Relaxed surfaces of NiNb3F18 (P-3c1)

Miller indices refer to the conventional cell with roughly a = 8.4 Å, c = 9.2 Å. A slab's termination, or an adsorbate's site, needn't be the most stable one. Unless it was free, the lattice is the bulk crystal's, which may come from another functional.

A (11-20) slab (108 F, 18 Nb and 6 Ni atoms, net moment 6 μB), relaxed in r2SCAN+rVV10 with the first 82 atoms held:
132
Lattice="9.0625 0 0 -0.1768 14.645 0 0 0 31.6099" pbc="T T F"
F 8.099 6.563 11.606
F 8.151 1.546 11.71
F 5.708 8.1 11.737
F 5.682 13.098 11.727
F 5.796 0.905 12.828
Nb 6.952 7.297 12.817
F 8.041 13.844 12.794
F 3.509 14.071 12.924
F 1.327 0.724 13.031
F 8.136 4.01 12.958
F 5.672 10.646 12.997
Nb 6.818 12.063 13.02
Nb 6.974 2.602 13.059
F 3.604 4.202 13.068
F 5.951 5.763 13.147
F 1.488 5.873 13.123
F 3.257 8.9 13.127
F 7.789 8.933 13.146
F 1.177 10.537 13.136
F 3.465 1.664 14.248
F 1.451 13.138 14.248
F 7.928 1.553 14.271
F 5.812 3.224 14.326
Nb 2.442 4.824 14.335
F 8.063 11.534 14.258
F 5.982 13.171 14.267
F 1.281 3.417 14.437
F 8.089 6.702 14.363
Nb 2.421 10.009 14.374
F 3.567 11.426 14.397
F 5.73 8.001 14.47
Nb 2.464 0.129 14.577
F 3.62 6.522 14.566
F 1.199 8.227 14.6
F 7.997 4.272 15.745
F 1.265 5.88 15.684
F 3.558 8.974 15.668
F 3.531 13.971 15.658
F 1.318 0.864 15.789
Ni 0.177 7.385 15.805
Ni 4.708 7.385 15.805
F 6.02 10.463 15.758
F 8.099 13.906 15.821
F 3.396 4.307 15.852
F 5.859 5.796 15.942
F 8.151 8.89 15.926
F 1.419 10.499 15.865
F 5.885 0.799 15.952
F 8.218 6.543 17.01
F 5.796 8.248 17.044
Nb 6.952 14.641 17.033
F 3.686 6.769 17.14
F 5.849 3.344 17.213
Nb 6.995 4.761 17.236
F 1.327 8.068 17.246
F 8.136 11.353 17.173
F 3.434 1.599 17.343
Nb 6.974 9.946 17.275
F 3.604 11.546 17.284
F 1.488 13.217 17.339
F 7.966 1.632 17.362
F 1.353 3.236 17.351
F 5.951 13.106 17.362
F 8.239 4.233 18.474
F 1.627 5.837 18.464
F 6.159 5.87 18.483
F 7.928 8.897 18.487
F 3.465 9.007 18.463
F 5.812 10.568 18.542
Nb 2.598 2.707 18.59
F 3.744 4.124 18.613
Nb 2.442 12.168 18.55
F 8.089 14.046 18.579
F 5.907 0.699 18.686
F 1.281 10.76 18.652
F 1.375 0.926 18.816
Nb 2.464 7.473 18.792
F 3.62 13.865 18.782
F 3.734 1.672 19.883
F 3.708 6.67 19.873
F 1.265 13.224 19.9
F 1.318 8.207 20.004
F 7.927 13.994 7.345
F 5.628 0.59 7.493
Nb 6.76 14.598 8.614
F 3.147 1.519 8.864
F 7.662 1.637 8.922
F 3.456 11.444 8.9
F 1.434 13.261 8.858
F 1.128 3.276 8.989
F 5.862 13.01 8.97
F 3.578 4.054 10.023
Nb 2.415 2.651 10.141
F 1.052 10.785 10.062
Nb 2.265 12.152 10.095
F 7.95 14.023 10.127
F 5.727 0.65 10.256
F 1.185 0.897 10.392
F 3.47 13.828 10.357
F 3.574 1.642 11.427
F 1.083 13.186 11.448
F 6.055 3.11 11.526
F 7.801 11.587 11.52
Ni 0.175 0.046 11.595
Ni 4.714 0.041 11.597
F 3.18 11.596 11.624
F 1.459 3.176 11.655
Ni 0.356 0.079 20.015
Ni 4.879 0.084 20.013
F 6.236 3.174 19.986
F 7.957 11.594 19.955
F 1.616 3.184 20.09
F 3.361 11.66 20.084
F 8.333 1.584 20.162
F 5.842 13.128 20.182
F 8.231 13.873 21.218
F 5.946 0.942 21.253
F 3.689 14.12 21.354
F 1.466 0.747 21.483
Nb 7.151 2.618 21.515
F 8.365 3.985 21.548
Nb 7.002 12.119 21.469
F 5.839 10.716 21.587
F 3.554 1.76 22.64
F 8.288 11.494 22.621
F 5.96 3.326 22.709
F 1.754 13.133 22.688
F 6.269 13.251 22.746
F 7.983 1.509 22.752
Nb 2.656 0.172 22.995
F 3.788 14.18 24.117
F 1.489 0.776 24.265

A (10-10) slab (72 F, 12 Nb and 4 Ni atoms, net moment 4 μB), relaxed in r2SCAN+rVV10 with the first 36 atoms held:
88
Lattice="8.4673 0 0 0 9.0625 0 0 0 29.8396" pbc="T T F"
F 8.356 1.281 12.063
F 0.111 5.812 12.063
F 2.924 1.327 12.185
F 5.543 5.859 12.185
F 4.103 3.686 12.738
F 4.364 8.218 12.738
F 6.88 3.396 12.847
F 1.504 3.465 12.772
F 1.588 7.928 12.847
F 6.964 7.997 12.772
Nb 2.67 2.464 13.822
Nb 5.797 6.995 13.822
F 4.253 1.627 14.351
F 4.215 6.159 14.351
F 1.43 1.318 14.507
F 7.037 5.849 14.507
F 7.062 1.353 14.681
F 1.405 5.885 14.681
F 2.829 3.708 15.158
F 5.639 8.239 15.158
F 5.664 3.744 15.333
F 2.804 8.275 15.333
F 0.019 3.434 15.489
F 8.448 7.966 15.489
Nb 6.904 2.598 16.018
Nb 1.563 7.129 16.018
F 2.646 1.665 16.992
F 5.821 6.197 16.992
F 8.337 1.375 17.101
F 5.737 1.596 17.067
F 0.131 5.907 17.101
F 2.73 6.128 17.067
F 7.158 3.734 17.655
F 1.31 8.266 17.655
F 4.123 3.781 17.776
F 4.345 8.312 17.776
F 2.736 1.126 7.411
F 5.731 5.657 7.411
F 1.542 3.575 7.918
F 6.926 8.106 7.918
F 4.315 3.154 8.178
F 4.152 7.685 8.178
Nb 2.701 2.414 8.72
Nb 5.767 6.945 8.72
F 6.858 1.53 9.689
F 1.609 6.061 9.689
F 4.099 1.186 9.811
F 1.483 1.465 9.769
F 4.369 5.717 9.811
F 6.984 5.996 9.769
F 2.927 3.571 10.341
F 5.541 8.102 10.341
F 8.345 3.619 10.477
F 0.123 8.151 10.477
F 5.593 3.628 10.637
F 2.874 8.159 10.637
Ni 4.235 0.176 11.279
Nb 7.189 2.443 11.271
Ni 4.233 4.707 11.279
Nb 1.279 6.974 11.271
F 5.599 1.263 11.918
F 2.868 5.794 11.918
F 1.366 3.799 17.922
F 7.102 8.33 17.922
Ni 8.466 0.354 18.56
Nb 2.955 2.619 18.569
Ni 0.001 4.886 18.56
Nb 5.512 7.15 18.569
F 1.36 1.434 19.203
F 7.108 5.965 19.203
F 4.111 1.442 19.362
F 4.356 5.973 19.362
F 7.16 1.491 19.498
F 1.307 6.022 19.498
F 8.332 3.876 20.029
F 0.135 8.407 20.029
F 5.717 3.597 20.07
F 2.75 8.128 20.07
F 2.624 3.532 20.151
F 5.843 8.063 20.151
Nb 6.934 2.648 21.12
Nb 1.533 7.179 21.12
F 0.081 1.908 21.662
F 8.386 6.439 21.662
F 5.775 1.487 21.921
F 2.692 6.018 21.921
F 6.97 3.936 22.429
F 1.498 8.467 22.429

A (11-22) slab (144 F, 24 Nb and 8 Ni atoms, net moment 12 μB), relaxed in r2SCAN+rVV10 with the first 74 atoms held:
176
Lattice="12.2491 0 0 -0.1781 14.645 0 0 0 28.6502" pbc="T T F"
F 6.199 10.45 11.544
F 6.45 5.785 11.711
F 0.171 12.997 11.679
F 2.787 13.803 12.046
F 2.77 8.786 12.117
Nb 1.119 14.531 12.143
Nb 1.044 4.65 12.237
Nb 0.984 9.834 12.294
F 11.516 10.449 12.418
F 11.519 0.579 12.506
F 5.404 3.318 12.5
F 11.824 5.751 12.575
F 5.215 8.127 12.602
F 5.623 13.04 12.561
Ni 3.648 7.278 12.766
Ni 9.683 14.601 12.766
F 2.08 6.429 12.929
F 1.672 1.516 12.97
F 7.72 8.806 12.956
F 1.892 11.238 13.031
F 8.025 13.977 13.026
F 8.028 4.108 13.113
Nb 6.312 4.723 13.238
Nb 6.252 9.907 13.294
Nb 6.177 0.026 13.389
F 4.525 5.771 13.415
F 4.508 0.754 13.485
F 10.458 8.01 13.628
F 10.428 13.007 13.644
F 10.834 3.03 13.66
F 4.497 10.387 13.69
F 0.845 8.772 13.821
F 7.125 1.559 13.852
F 1.096 4.107 13.987
F 0.881 13.919 14.041
F 7.062 11.32 14.112
F 7.001 6.415 14.23
F 9.795 0.805 14.42
F 9.555 10.545 14.539
F 3.488 7.945 14.609
F 3.451 3.112 14.663
F 9.671 5.66 14.798
F 3.523 13.093 14.83
F 5.961 4.19 14.99
F 6.189 8.857 15.006
F -0.128 11.477 14.96
F 6.16 13.855 15.022
F 0.022 1.448 15.236
F 0.038 6.466 15.165
Nb 10.619 7.194 15.262
Nb 10.484 2.497 15.413
Nb 10.366 11.957 15.356
F 8.767 3.112 15.537
F 8.593 7.887 15.625
F 2.477 10.626 15.619
F 2.467 0.79 15.721
F 2.875 5.703 15.68
F 8.897 13.058 15.694
Ni 6.935 7.264 15.885
Ni 0.721 14.586 15.885
F 11.403 13.737 16.048
F 4.972 1.469 16.075
F 5.277 6.64 16.144
F 10.994 8.824 16.089
F 11.392 3.901 16.15
F 5.102 11.415 16.232
Nb 3.503 2.57 16.413
Nb 3.385 12.03 16.356
Nb 3.25 7.334 16.508
F 1.598 13.079 16.533
F 1.582 8.061 16.604
F 10.346 1.434 16.939
F 4.198 8.867 16.971
F 10.418 11.415 17.106
F 3.983 7.856 7.318
F 4.289 2.933 7.399
F 9.328 8.636 7.538
F 4.054 13.009 7.46
F 9.421 6.029 8.208
F 2.935 10.527 8.16
F 3.077 0.805 8.312
F 11.705 7.663 8.295
F 8.903 3.125 8.357
F 3.074 5.65 8.548
F 9.049 13.245 8.522
F 5.557 11.404 8.827
F 5.649 1.291 8.914
F 5.78 6.421 8.859
Nb 4.106 7.132 8.998
Nb 3.765 11.953 8.972
Nb 3.697 2.382 9.079
Nb 9.582 7.663 9.062
F 2.053 3.206 9.214
F 8.299 10.699 9.209
F 2.069 7.876 9.28
F 8.05 0.801 9.431
F 2.251 12.969 9.417
F 10.57 1.474 9.691
Ni 6.302 14.596 9.717
F 4.772 3.753 9.799
Ni 0.42 7.27 9.771
F 4.502 8.776 9.767
F 10.818 11.676 9.834
F 4.779 13.717 9.897
F 7.995 7.681 9.953
F 10.374 9.061 10.031
Nb 9.068 12.155 10.025
Nb 9.095 2.534 10.082
F 10.82 6.614 10.228
F 7.228 13.124 10.295
F 1.011 5.64 10.395
F 1.067 0.676 10.508
F 1.201 10.198 10.486
F 7.386 3.044 10.617
F 9.946 4.018 10.749
F 3.749 1.538 10.767
F 3.775 11.386 10.764
F 3.788 6.603 10.91
F 9.736 13.785 11.091
F 0.211 3.26 11.415
F 0.293 8.055 11.419
F 6.416 0.663 11.508
F 8.718 11.506 11.74
F 9.14 1.544 11.844
F 2.78 4.236 11.77
F 7.655 5.675 16.806
F 1.767 2.983 16.88
F 7.9 10.359 16.911
F 10.38 6.556 17.142
F 4.335 3.96 17.235
F 4.075 13.809 17.231
F 6.881 8.08 17.559
F 0.759 0.617 17.74
F 6.85 3.201 17.902
F 0.798 5.681 17.883
F 0.594 10.478 17.886
F 9.409 4.176 18.033
F 3.479 6.543 18.142
F 3.168 11.666 18.164
F 3.536 1.579 18.255
F 5.976 0.605 18.422
F 9.39 8.74 18.355
Nb 7.7 4.685 18.568
Nb 7.549 9.709 18.626
F 6.244 12.803 18.619
F 8.622 14.184 18.697
F 11.838 8.148 18.754
F 5.8 10.188 18.816
F 12.024 3.467 18.852
Ni 10.316 7.268 18.933
F -0.134 13.089 18.883
Ni 3.949 14.594 18.879
F 6.226 5.745 18.959
F 8.746 6.418 19.219
F 2.117 8.895 19.234
F 2.493 4.014 19.436
F 8.319 11.165 19.441
F 2.3 13.988 19.37
Nb 0.85 4.837 19.571
Nb 7.036 14.202 19.588
Nb 0.441 0.087 19.652
F 11.147 5.929 19.736
Nb 0.604 9.912 19.678
F 11.016 0.798 19.792
F 11.061 10.46 19.823
F 1.473 1.569 20.102
F 7.569 8.619 20.128
F 7.893 4.094 20.294
F 1.47 6.414 20.338
F 7.375 1.19 20.442
F 4.913 14.202 20.355
F 1.433 11.338 20.49
F 7.29 13.228 21.112
F 0.315 8.855 21.19
F 0.257 4.286 21.251
F 0.386 14.008 21.332

A (20-21) slab (144 F, 24 Nb and 8 Ni atoms, net moment 9.6 μB), relaxed in r2SCAN+rVV10 with the first 119 atoms held:
176
Lattice="8.4673 0 0 4.2337 19.3727 0 0 0 33.1624" pbc="T T F"
F 7.158 17.516 11.889
Nb 10.031 13.754 12.128
Ni 4.234 1.618 12.318
F 4.253 9.828 12.332
F 9.897 10.174 12.304
F 2.804 12.434 12.331
F 8.448 12.78 12.303
Nb 2.67 8.854 12.508
F 5.639 12.402 12.506
F 5.543 5.093 12.747
F 8.578 5.09 12.877
F 2.869 5.05 13.016
F 4.103 7.314 13.051
F 9.971 7.531 13.103
F 6.88 7.623 13.059
Nb 1.281 3.717 13.17
F 5.737 19.275 13.238
F 4.103 0.12 13.29
F 2.869 2.383 13.324
F 11.113 19.183 13.281
F 8.578 2.343 13.464
F 5.543 2.341 13.594
F 9.872 14.404 13.835
Nb 6.904 17.952 13.833
Ni 4.234 5.816 14.023
F 4.215 14.026 14.037
F 7.037 14.372 14.01
F 5.664 16.633 14.037
F 8.486 16.978 14.009
Nb 5.797 13.052 14.213
F 11.296 16.6 14.212
F 2.924 9.291 14.452
F 8.356 9.288 14.582
F 5.599 9.248 14.722
F 4.364 11.512 14.757
F 6.964 11.729 14.808
F 10.055 11.821 14.765
F 6.964 4.101 14.943
Nb 7.186 7.915 14.876
F 1.588 4.009 14.987
F 4.364 4.318 14.995
F 5.599 6.581 15.03
F 8.356 6.542 15.17
F 2.924 6.539 15.299
Nb 5.797 2.778 15.538
F 7.062 18.602 15.54
F 7.037 1.458 15.742
F 4.215 1.804 15.714
Ni 4.234 10.014 15.729
F 4.253 18.224 15.743
F 9.897 18.57 15.715
F 1.405 1.426 15.917
Nb 11.138 17.25 15.919
F 5.543 13.489 16.158
F 8.578 13.486 16.288
F 11.336 13.447 16.427
F 4.103 15.71 16.462
F 9.971 15.927 16.514
F 6.88 16.019 16.47
F 9.971 8.299 16.649
Nb 9.748 12.113 16.581
F 6.88 8.207 16.692
F 4.103 8.516 16.701
F 2.869 10.779 16.735
F 8.578 10.74 16.875
F 5.543 10.737 17.005
F 5.639 3.428 17.245
Nb 2.67 6.976 17.244
F 8.448 3.05 17.448
F 2.804 3.395 17.42
F 1.43 5.656 17.448
F 4.253 6.002 17.42
Ni 4.234 14.212 17.434
Nb 1.563 2.075 17.624
F 7.062 5.624 17.622
F 11.391 17.687 17.863
F 8.356 17.684 17.993
F 5.599 17.645 18.133
F 0.131 0.535 18.167
F 2.73 0.752 18.219
F 5.821 0.845 18.176
Nb 7.186 16.311 18.287
F 10.055 12.405 18.398
F 6.964 12.497 18.354
F 4.364 12.714 18.406
F 5.599 14.978 18.441
F 8.356 14.938 18.58
F 11.391 14.935 18.71
Nb 5.797 11.174 18.949
F 2.829 7.626 18.951
F 5.664 7.593 19.126
F 4.215 10.2 19.125
Ni 4.234 18.41 19.139
F 8.486 7.248 19.154
F 7.037 9.854 19.153
Nb 6.904 6.274 19.329
F 9.872 9.822 19.328
F 1.31 2.512 19.568
F 4.345 2.51 19.698
F 7.102 2.47 19.838
F 8.337 4.733 19.873
F 2.646 5.043 19.881
F 5.737 4.951 19.925
Nb 5.515 1.137 19.992
F 6.88 16.603 20.103
F 9.971 16.695 20.059
F 4.103 16.912 20.111
F 11.336 19.176 20.146
F 8.578 19.136 20.286
F 5.543 19.133 20.416
F 5.639 11.824 20.656
Nb 11.138 15.372 20.655
Ni 8.467 3.236 20.845
F 2.804 11.792 20.831
F 4.253 14.398 20.83
F 8.448 11.446 20.859
F 9.897 14.052 20.858
Nb 10.031 10.472 21.035
F 7.158 6.71 21.274
F 7.027 19.091 7.278
F 1.823 1.855 8.704
F 4.533 1.089 8.828
Nb 2.836 0.366 8.997
F 5.692 3.948 9.116
F 8.245 17.973 9.438
F 5.731 18.58 9.599
F 11.056 18.614 9.717
F 9.871 13.52 10.259
F 6.92 6.04 10.474
F 4.146 5.557 10.599
Nb 5.763 4.67 10.806
F 2.742 8.212 10.788
Ni 8.566 16.845 10.845
F 3.046 0.808 10.952
F 8.414 1.002 11.121
F 5.647 0.902 11.337
F 4.356 3.1 11.335
F 1.609 3.44 11.361
F 6.98 3.386 11.401
Nb 11.509 18.99 11.479
F 8.433 15.222 11.572
F 11.047 15.277 11.671
F 4.208 17.602 11.7
F 9.916 17.662 11.741
F 4.161 6.685 21.409
F 8.566 8.874 21.425
F 9.828 6.666 21.531
F 2.743 9.058 21.463
F 5.748 9.17 21.593
Nb 2.977 5.338 21.698
F 5.844 1.395 21.8
F 2.746 1.471 21.756
F 8.6 1.746 21.817
F 1.369 3.98 21.826
F 4.109 3.935 22.001
F 7.221 3.945 22.133
Nb 1.536 0.19 22.368
F 11.211 16.02 22.369
Ni 8.461 7.45 22.465
F 4.151 18.674 22.562
F 6.925 18.183 22.662
F 9.806 10.593 22.908
F 6.971 10.924 23.137
F 4.198 10.91 23.307
F 5.793 5.638 23.442
Nb 5.578 9.705 23.39
F 2.61 5.602 23.493
F 7.332 8.275 23.539
F 8.392 6.012 23.554
F 4.571 8.153 23.715
F 1.485 0.882 24.065
Nb 7.053 4.443 24.109
F 8.667 3.54 24.263
F 5.926 3.04 24.423
F 5.994 9.703 25.21
F 7.085 5.141 25.801

A (0001) slab (72 F, 12 Nb and 4 Ni atoms, net moment 8 μB), relaxed in r2SCAN+rVV10 with the first 65 atoms held:
88
Lattice="8.433 0 0 4.1822 7.323 0 0 0 35.3056" pbc="T T F"
F 8.518 1.628 11.93
F 7.259 4.085 11.942
F 8.599 6.645 11.92
F 11.626 6.598 11.915
F 10.173 4.281 11.952
F 5.841 6.771 11.986
F 4.474 4.335 12.136
F 5.962 1.625 12.207
F 2.871 1.689 12.233
Nb 3.225 0.064 13.082
Nb 7.188 2.691 13.123
Nb 3.002 4.83 13.163
F 8.722 3.227 14.038
F 10.2 5.943 14.012
F 7.107 5.864 14.109
F 1.595 0.775 14.331
F 4.328 0.888 14.294
F 7.453 1.009 14.316
F 5.943 3.321 14.303
F 3.056 3.427 14.326
F 4.314 5.885 14.26
Ni 0.285 0.165 15.388
F 10.13 4.226 16.45
F 11.59 6.879 16.445
F 8.872 1.769 16.516
F 7.242 4.332 16.472
F 5.733 6.645 16.46
F 8.858 6.766 16.482
F 6.078 1.79 16.666
F 4.463 4.426 16.737
F 2.985 1.711 16.763
Nb 1.75 2.824 17.612
Nb 5.778 0.266 17.693
Nb 5.997 4.962 17.653
F 10.314 5.965 18.542
F 8.712 3.318 18.639
F 7.223 6.029 18.568
F 7.344 0.882 18.79
F 3.012 3.373 18.824
F 5.927 3.569 18.833
F 4.667 6.026 18.846
F 4.587 1.009 18.856
F 1.559 1.056 18.861
Ni 0.38 0.221 19.918
F 8.708 1.738 20.99
F 7.449 4.195 21.002
F 10.363 4.391 21.012
F 11.816 6.708 20.975
F 8.789 6.755 20.98
F 6.031 6.882 21.046
F 4.664 4.446 21.196
F 6.152 1.735 21.267
F 3.061 1.799 21.293
Nb 3.415 0.175 22.142
Nb 7.378 2.802 22.183
Nb 3.192 4.94 22.223
F 8.912 3.338 23.098
F 10.39 6.053 23.072
F 7.297 5.974 23.169
F 4.504 5.995 23.32
F 1.785 0.885 23.391
F 4.518 0.998 23.354
F 7.643 1.12 23.376
F 6.133 3.432 23.363
F 3.246 3.538 23.386
F 8.67 1.694 7.099
F 11.69 6.458 7.073
F 6.033 6.743 7.228
Nb 0.33 0.099 8.004
F 7.431 0.705 9.345
F 4.6 6.028 9.45
F 1.437 0.921 9.473
Ni 0.252 0.113 10.859
Ni 0.448 0.196 24.444
F 11.608 7.171 25.586
F 5.818 6.724 25.699
F 7.15 4.296 25.849
F 5.505 1.762 25.983
F 4.31 4.647 25.959
F 9.185 6.398 26.212
Nb 5.854 5.052 26.901
Nb 6.078 0.359 27.037
F 7.555 1.264 27.723
F 11.069 5.98 27.88
F 6.936 6.123 27.972
F 5.702 3.664 28.095
F 4.553 6.192 28.1
F 5.006 0.62 28.498

A (10-10) slab (108 F, 18 Nb and 6 Ni atoms, net moment 6 μB), relaxed in r2SCAN+rVV10 with the first 56 atoms held:
132
Lattice="8.4673 0 0 0 9.0625 0 0 0 37.1308" pbc="T T F"
F 4.253 1.627 14.351
F 4.215 6.159 14.351
F 1.43 1.318 14.507
F 7.037 5.849 14.507
F 7.062 1.353 14.681
F 1.405 5.885 14.681
F 2.829 3.708 15.158
F 5.639 8.239 15.158
F 5.664 3.744 15.333
F 2.804 8.275 15.333
F 0.019 3.434 15.489
F 8.448 7.966 15.489
Nb 6.904 2.598 16.018
Nb 1.563 7.129 16.018
F 2.646 1.665 16.992
F 5.821 6.197 16.992
F 8.337 1.375 17.101
F 5.737 1.596 17.067
F 0.131 5.907 17.101
F 2.73 6.128 17.067
F 7.158 3.734 17.655
F 1.31 8.266 17.655
F 4.123 3.781 17.776
F 4.345 8.312 17.776
F 1.365 3.797 17.921
F 7.102 8.328 17.921
Ni 0 0.354 18.565
Nb 2.953 2.619 18.565
Ni 0 4.885 18.565
Nb 5.515 7.151 18.565
F 1.365 1.442 19.21
F 7.102 5.973 19.21
F 4.123 1.457 19.354
F 4.345 5.989 19.354
F 7.158 1.504 19.476
F 1.31 6.035 19.476
F 8.337 3.863 20.03
F 0.131 8.394 20.03
F 2.646 3.573 20.138
F 5.737 3.642 20.063
F 5.821 8.105 20.138
F 2.73 8.174 20.063
Nb 6.904 2.641 21.113
Nb 1.563 7.172 21.113
F 0.019 1.804 21.642
F 8.448 6.335 21.642
F 5.664 1.494 21.798
F 2.804 6.026 21.798
F 2.829 1.53 21.972
F 5.639 6.062 21.972
F 7.062 3.885 22.45
F 1.405 8.416 22.45
F 1.43 3.921 22.624
F 7.037 8.452 22.624
F 4.253 3.611 22.78
F 4.215 8.142 22.78
F 2.742 1.126 7.405
F 5.725 5.657 7.405
F 1.553 3.578 7.909
F 6.914 8.11 7.909
F 4.324 3.15 8.178
F 4.143 7.682 8.178
Nb 2.706 2.414 8.714
Nb 5.761 6.945 8.714
F 6.843 1.532 9.671
F 1.624 6.063 9.671
F 4.097 1.186 9.811
F 1.485 1.466 9.761
F 4.37 5.718 9.811
F 6.982 5.997 9.761
F 2.927 3.571 10.336
F 5.541 8.102 10.336
F 8.343 3.619 10.457
F 0.124 8.15 10.457
F 5.587 3.629 10.632
F 2.88 8.16 10.632
Ni 4.236 0.176 11.28
Nb 7.188 2.443 11.251
Ni 4.232 4.708 11.28
Nb 1.28 6.974 11.251
F 5.6 1.26 11.912
F 2.867 5.792 11.912
F 8.356 1.276 12.032
F 0.111 5.807 12.032
F 2.923 1.331 12.185
F 5.545 5.862 12.185
F 4.099 3.686 12.744
F 4.368 8.217 12.744
F 6.878 3.39 12.828
F 1.501 3.461 12.769
F 1.589 7.922 12.828
F 6.966 7.993 12.769
Nb 2.67 2.464 13.822
Nb 5.798 6.995 13.822
Nb 2.67 2.774 23.309
Nb 5.798 7.306 23.309
F 6.878 1.848 24.302
F 1.589 6.379 24.302
F 4.099 1.552 24.387
F 1.501 1.777 24.362
F 4.368 6.084 24.387
F 6.966 6.308 24.362
F 2.923 3.908 24.946
F 5.545 8.439 24.946
F 8.356 3.962 25.099
F 0.111 8.494 25.099
F 5.6 3.978 25.219
F 2.867 8.509 25.219
Ni 4.232 0.531 25.85
Nb 7.188 2.796 25.88
Ni 4.236 5.062 25.85
Nb 1.28 7.327 25.88
F 5.587 1.61 26.498
F 2.88 6.141 26.498
F 8.343 1.62 26.674
F 0.124 6.151 26.674
F 2.927 1.667 26.795
F 5.541 6.199 26.795
F 4.097 4.052 27.32
F 4.37 8.583 27.32
F 1.485 3.773 27.37
F 6.982 8.304 27.37
F 6.843 3.707 27.46
F 1.624 8.238 27.46
Nb 2.706 2.824 28.417
Nb 5.761 7.356 28.417
F 4.324 2.088 28.953
F 4.143 6.619 28.953
F 1.553 1.66 29.222
F 6.914 6.191 29.222
F 2.742 4.112 29.726
F 5.725 8.644 29.726
